Relaxed structures from a DFT study of gaseous NiOCl; name: chlorooxonickel

They can include metastable forms and fragments. An ion may have rearranged or come apart. Learned potentials proposed many of the starting structures.

The neutral form of NiOCl (1 Cl, 1 Ni and 1 O atoms, quartet), relaxed in ωB97X-D3(BJ):
3
pbc="F F F"
Ni -0.124 0.044 0.081
O -1.419 0.526 0.953
Cl 1.543 -0.569 -1.034

The cation of NiOCl (1 Cl, 1 Ni and 1 O atoms, charge +1, singlet), relaxed in ωB97X-D3(BJ):
3
pbc="F F F"
Ni 0.786 1.176 0.839
O -0.516 -0.069 0.15
Cl -0.27 -1.107 -0.989

The anion of NiOCl (1 Cl, 1 Ni and 1 O atoms, charge -1, triplet), relaxed in ωB97X-D3(BJ):
3
pbc="F F F"
Ni 0.038 0.146 -0.09
O 0.388 1.514 -0.932
Cl -0.426 -1.66 1.022
